Relaxed surfaces of LaTlPd (P-62m)

Miller indices refer to the conventional cell with roughly a = 7.9 Å, c = 4.1 Å. A slab's termination, or an adsorbate's site, needn't be the most stable one. Unless it was free, the lattice is the bulk crystal's, which may come from another functional.

A (11-21) slab (9 La, 9 Pd and 9 Tl atoms), relaxed in RPBE with the first 9 atoms held:
27
Lattice="9.083 0 0 -1.7484 8.9131 0 0 0 22.8535" pbc="T T F"
Tl 0.002 0.002 10.748
Pd 1.862 2.263 10.705
La 5.196 6.314 11.238
Tl 4.651 2.812 11.406
Tl 1.864 5.105 11.406
La 8.001 3.185 11.882
La 1.586 8.465 11.882
Pd 6.404 0.423 12.148
Pd -0.817 6.365 12.148
Tl 5.431 6.599 7.748
Pd 7.197 8.746 7.996
Tl 2.72 0.541 8.302
Tl 0.007 2.773 8.302
La 3.315 4.029 8.553
La 6.132 0.846 9.031
La -0.35 6.18 9.031
Pd 6.344 4.091 9.271
Pd 2.793 7.013 9.271
Pd 3.729 4.532 13.581
Tl 1.879 2.284 13.841
La 7.085 8.61 14.001
Tl 6.424 5.155 14.486
Tl 3.822 7.297 14.486
La 5.186 1.836 14.58
La 0.804 5.443 14.58
Pd 8.149 2.762 14.692
Pd 1.142 8.529 14.692

A (11-21) slab (9 La, 9 Pd and 9 Tl atoms), relaxed in RPBE with the first 14 atoms held:
27
Lattice="9.083 0 0 -1.7484 8.9131 0 0 0 22.8535" pbc="T T F"
Tl 5.431 6.599 6.498
Pd 7.197 8.746 6.746
Tl 2.72 0.541 7.052
Tl 0.007 2.773 7.052
La 3.315 4.029 7.303
La 6.132 0.846 7.781
La -0.35 6.18 7.781
Pd 6.344 4.091 8.021
Pd 2.793 7.013 8.021
Tl 0.002 0.002 9.498
Pd 1.862 2.263 9.455
La 5.196 6.314 9.988
Tl 4.651 2.812 10.156
Tl 1.864 5.105 10.156
La 8.023 3.176 10.531
La 1.572 8.484 10.531
Pd 6.404 0.423 10.888
Pd -0.818 6.366 10.888
Pd 3.724 4.526 12.324
Tl 1.874 2.278 12.571
La 7.082 8.606 12.742
Tl 6.427 5.138 13.199
Tl 3.805 7.296 13.199
La 5.179 1.825 13.306
La 0.794 5.433 13.306
Pd 8.142 2.751 13.368
Pd 1.132 8.52 13.368

A (11-21) slab with H added as an adsorbate (1 H, 9 La, 9 Pd and 9 Tl atoms), relaxed in RPBE with the first 14 atoms held:
28
Lattice="9.083 0 0 -1.7484 8.9131 0 0 0 22.8535" pbc="T T F"
Tl 5.431 6.599 6.498
Pd 7.197 8.746 6.746
Tl 2.72 0.541 7.052
Tl 0.007 2.773 7.052
La 3.315 4.029 7.303
La 6.132 0.846 7.781
La -0.35 6.18 7.781
Pd 6.344 4.091 8.021
Pd 2.793 7.013 8.021
Tl 0.002 0.002 9.498
Pd 1.862 2.263 9.455
La 5.196 6.314 9.988
Tl 4.651 2.812 10.156
Tl 1.864 5.105 10.156
La 8.029 3.141 10.527
La 1.583 8.506 10.538
Pd -0.834 6.33 10.846
Pd 6.397 0.41 10.861
Pd 3.689 4.518 12.318
Tl 1.893 2.265 12.605
La 7.137 8.542 12.795
Tl 6.382 5.056 13.115
Tl 3.77 7.285 13.141
La 5.163 1.753 13.31
Pd 8.147 2.7 13.35
La 0.709 5.447 13.33
Pd 1.102 8.507 13.438
H -0.203 7.522 14.307

A (11-21) slab with H added as an adsorbate (1 H, 9 La, 9 Pd and 9 Tl atoms), relaxed in RPBE with the first 16 atoms held:
28
Lattice="9.083 0 0 -1.7484 8.9131 0 0 0 22.8535" pbc="T T F"
Pd 8.149 2.762 6.912
Pd 1.142 8.529 6.912
La 5.186 1.836 7.023
La 0.804 5.443 7.023
Tl 6.424 5.155 7.118
Tl 3.822 7.297 7.118
La 7.085 8.61 7.602
Tl 1.879 2.284 7.762
Pd 3.729 4.532 8.022
Pd 6.404 0.423 9.455
Pd -0.817 6.365 9.455
La 8.001 3.185 9.722
La 1.586 8.465 9.722
Tl 4.651 2.812 10.198
Tl 1.864 5.105 10.198
La 5.196 6.314 10.365
Tl 0.068 0.07 10.798
Pd 1.884 2.298 10.806
Pd 6.362 4.066 12.315
Pd 2.761 7.032 12.431
La 6.121 0.769 12.555
La -0.325 6.174 12.605
La 3.286 4.046 13.088
Tl 2.661 0.562 13.233
Tl -0.011 2.713 13.233
H 1.819 5.848 13.622
Pd 7.14 8.714 13.553
Tl 5.437 6.553 13.861

A (11-21) slab with H added as an adsorbate (1 H, 9 La, 9 Pd and 9 Tl atoms), relaxed in RPBE with the first 16 atoms held:
28
Lattice="9.083 0 0 -1.7484 8.9131 0 0 0 22.8535" pbc="T T F"
Pd 8.149 2.762 6.912
Pd 1.142 8.529 6.912
La 5.186 1.836 7.023
La 0.804 5.443 7.023
Tl 6.424 5.155 7.118
Tl 3.822 7.297 7.118
La 7.085 8.61 7.602
Tl 1.879 2.284 7.762
Pd 3.729 4.532 8.022
Pd 6.404 0.423 9.455
Pd -0.817 6.365 9.455
La 8.001 3.185 9.722
La 1.586 8.465 9.722
Tl 4.651 2.812 10.198
Tl 1.864 5.105 10.198
La 5.196 6.314 10.365
Tl 0.016 0.09 10.794
Pd 1.916 2.269 10.843
Pd 6.43 4.194 12.261
Pd 2.776 7.068 12.302
La -0.35 6.199 12.543
La 6.099 0.94 12.65
La 3.389 4.017 13.105
Tl 2.64 0.493 13.194
Tl 0.067 2.808 13.259
Pd 7.132 8.809 13.562
Tl 5.435 6.643 13.847
H 4.522 2.138 13.895

A (11-21) slab with H added as an adsorbate (1 H, 9 La, 9 Pd and 9 Tl atoms), relaxed in RPBE with the first 14 atoms held:
28
Lattice="9.083 0 0 -1.7484 8.9131 0 0 0 22.8535" pbc="T T F"
Tl 5.431 6.599 6.498
Pd 7.197 8.746 6.746
Tl 2.72 0.541 7.052
Tl 0.007 2.773 7.052
La 3.315 4.029 7.303
La 6.132 0.846 7.781
La -0.35 6.18 7.781
Pd 6.344 4.091 8.021
Pd 2.793 7.013 8.021
Tl 0.002 0.002 9.498
Pd 1.862 2.263 9.455
La 5.196 6.314 9.988
Tl 4.651 2.812 10.156
Tl 1.864 5.105 10.156
La 7.99 3.167 10.52
La 1.57 8.451 10.52
Pd 6.38 0.416 10.902
Pd -0.82 6.34 10.902
Pd 3.624 4.403 12.419
Tl 1.733 2.106 12.493
La 7.007 8.515 12.746
Tl 6.399 5.078 13.139
Tl 3.751 7.256 13.139
La 5.073 1.798 13.337
Pd 8.063 2.655 13.347
La 0.788 5.324 13.337
Pd 1.054 8.423 13.347
H 3.087 3.751 13.896
